Relaxed structures: TiCo3

Films of TiCo3 with (0001) faces were cut to different thicknesses. Each has the bulk's composition, and bare surfaces. The in-plane lattice was held at the bulk's, and all atoms relaxed.

TiCo3 (P63/mmc), spin-polarized, relaxed in PBEsol:
{"group": "P6_3/mmc", "cell": {"a": 5.029, "c": 8.205}, "sites": [["Co", "6g", 0, 0.5, 0], ["Co", "6h", 0.1719, 0.3438, 0.75], ["Ti", "2a", 0, 0, 0], ["Ti", "2c", "1/3", "2/3", 0.25]]}

The (0001) surface of TiCo3 (P63/mmc), 6.2 Å film, spin-polarized, relaxed in PBEsol:
12
Lattice="5.0292 0 0 -2.5146 4.3554 0 0 0 17.1023" pbc="T T F"
Co 0 1.465 6.548
Ti 2.515 1.452 6.534
Co -1.246 3.623 6.548
Co 1.246 3.623 6.548
Ti 0 0 8.551
Co 2.515 0 8.551
Co -1.257 2.178 8.551
Co 1.257 2.178 8.551
Co 1.269 0.732 10.555
Co 3.761 0.732 10.555
Ti 0 2.904 10.569
Co 2.515 2.89 10.555

The (0001) surface of TiCo3 (P63/mmc), 6.2 Å film, spin-polarized, relaxed in r2SCAN (doubtful):
12
Lattice="5.0703 0 0 -2.5352 4.391 0 0 0 17.1023" pbc="T T F"
Co 0 1.486 6.518
Ti 2.535 1.464 6.477
Co -1.249 3.648 6.518
Co 1.249 3.648 6.518
Ti 0 0 8.551
Co 2.535 0 8.551
Co -1.268 2.196 8.551
Co 1.268 2.196 8.551
Co 1.287 0.743 10.584
Co 3.784 0.743 10.584
Ti 0 2.927 10.625
Co 2.535 2.905 10.584

The (0001) surface of TiCo3 (P63/mmc), 10.3 Å film, spin-polarized, relaxed in PBEsol:
20
Lattice="5.0292 0 0 -2.5146 4.3554 0 0 0 21.2046" pbc="T T F"
Ti 2.515 1.452 6.493
Co 0 1.459 6.569
Co -1.251 3.626 6.569
Co 1.251 3.626 6.569
Co 2.515 0.009 8.521
Co 1.265 2.173 8.521
Co 3.764 2.173 8.521
Ti 0 0 8.646
Co 1.312 0.758 10.602
Co 3.717 0.758 10.602
Co 2.515 2.84 10.602
Ti 0 2.904 10.602
Ti 0 0 12.558
Co 2.515 0.009 12.684
Co 1.265 2.173 12.684
Co 3.764 2.173 12.684
Co 0 1.459 14.636
Co -1.251 3.626 14.636
Co 1.251 3.626 14.636
Ti 2.515 1.452 14.712

The (0001) surface of TiCo3 (P63/mmc), 14.4 Å film, spin-polarized, relaxed in PBEsol:
28
Lattice="5.0292 0 0 -2.5146 4.3554 0 0 0 25.3069" pbc="T T F"
Ti 2.515 1.452 6.51
Co 0 1.462 6.572
Co -1.249 3.625 6.572
Co 1.249 3.625 6.572
Co 2.515 0.009 8.53
Co 1.265 2.173 8.53
Co 3.764 2.173 8.53
Ti 0 0 8.619
Co 1.3 0.751 10.612
Co 3.729 0.751 10.612
Ti 0 2.904 10.599
Co 2.515 2.854 10.612
Ti 0 0 12.653
Co 2.515 0 12.653
Co -1.257 2.178 12.653
Co 1.257 2.178 12.653
Co 0 1.501 14.695
Ti 2.515 1.452 14.708
Co -1.215 3.605 14.695
Co 1.215 3.605 14.695
Ti 0 0 16.688
Co -1.249 2.182 16.777
Co 1.249 2.182 16.777
Co 0 4.346 16.777
Co 1.266 0.731 18.735
Co 3.763 0.731 18.735
Co 2.515 2.894 18.735
Ti 0 2.904 18.797

The (0001) surface of TiCo3 (P63/mmc), 14.4 Å film, spin-polarized, relaxed in r2SCAN (doubtful):
28
Lattice="5.0703 0 0 -2.5352 4.391 0 0 0 25.3069" pbc="T T F"
Ti 2.535 1.464 6.36
Co 0 1.478 6.489
Co -1.255 3.652 6.489
Co 1.255 3.652 6.489
Co 2.535 0.018 8.469
Co 1.283 2.187 8.469
Co 3.787 2.187 8.469
Ti 0 0 8.567
Co 1.317 0.76 10.588
Co 3.753 0.76 10.588
Ti 0 2.927 10.551
Co 2.535 2.87 10.588
Ti 0 0 12.653
Co 2.535 0 12.653
Co -1.268 2.196 12.653
Co 1.268 2.196 12.653
Co 0 1.521 14.719
Co -1.218 3.631 14.719
Co 1.218 3.631 14.719
Ti 2.535 1.464 14.756
Ti 0 0 16.74
Co -1.252 2.204 16.838
Co 1.252 2.204 16.838
Co 0 4.373 16.838
Co 1.28 0.739 18.817
Co 3.791 0.739 18.817
Co 2.535 2.913 18.817
Ti 0 2.927 18.947

The (0001) surface of TiCo3 (P63/mmc), 18.5 Å film, spin-polarized, relaxed in PBEsol:
36
Lattice="5.0292 0 0 -2.5146 4.3554 0 0 0 29.4092" pbc="T T F"
Ti 2.515 1.452 6.506
Co 0 1.461 6.573
Co -1.249 3.625 6.573
Co 1.249 3.625 6.573
Co 2.515 0.01 8.528
Co 1.266 2.173 8.528
Co 3.763 2.173 8.528
Ti 0 0 8.628
Co 1.303 0.753 10.613
Co 3.726 0.753 10.613
Ti 0 2.904 10.6
Co 2.515 2.85 10.613
Ti 0 0 12.635
Co 2.515 0.001 12.659
Co 1.258 2.177 12.659
Co 3.771 2.177 12.659
Co 0 1.493 14.705
Ti 2.515 1.452 14.705
Co -1.222 3.609 14.705
Co 1.222 3.609 14.705
Ti 0 0 16.774
Co 2.515 0.001 16.75
Co 1.258 2.177 16.75
Co 3.771 2.177 16.75
Co 1.303 0.753 18.797
Co 3.726 0.753 18.797
Ti 0 2.904 18.809
Co 2.515 2.85 18.797
Ti 0 0 20.781
Co 2.515 0.01 20.881
Co 1.266 2.173 20.881
Co 3.763 2.173 20.881
Co 0 1.461 22.836
Co -1.249 3.625 22.836
Co 1.249 3.625 22.836
Ti 2.515 1.452 22.903

The (0001) surface of TiCo3 (P63/mmc), 18.5 Å film, spin-polarized, relaxed in r2SCAN (doubtful):
36
Lattice="5.0703 0 0 -2.5352 4.391 0 0 0 29.4092" pbc="T T F"
Ti 2.535 1.464 6.33
Co 0 1.478 6.464
Co -1.255 3.652 6.464
Co 1.255 3.652 6.464
Co 2.535 0.018 8.44
Co 1.284 2.186 8.44
Co 3.787 2.186 8.44
Ti 0 0 8.555
Ti 0 2.927 10.524
Co 1.32 0.762 10.561
Co 3.75 0.762 10.561
Co 2.535 2.867 10.561
Ti 0 0 12.616
Co -1.265 2.197 12.628
Co 1.265 2.197 12.628
Co 0 4.388 12.628
Co 0 1.51 14.705
Ti 2.535 1.464 14.705
Co -1.227 3.636 14.705
Co 1.227 3.636 14.705
Ti 0 0 16.793
Co -1.265 2.197 16.781
Co 1.265 2.197 16.781
Co 0 4.388 16.781
Co 1.32 0.762 18.848
Co 3.75 0.762 18.848
Co 2.535 2.867 18.848
Ti 0 2.927 18.886
Ti 0 0 20.854
Co 2.535 0.018 20.97
Co 1.284 2.186 20.97
Co 3.787 2.186 20.97
Co 0 1.478 22.945
Co -1.255 3.652 22.945
Co 1.255 3.652 22.945
Ti 2.535 1.464 23.079
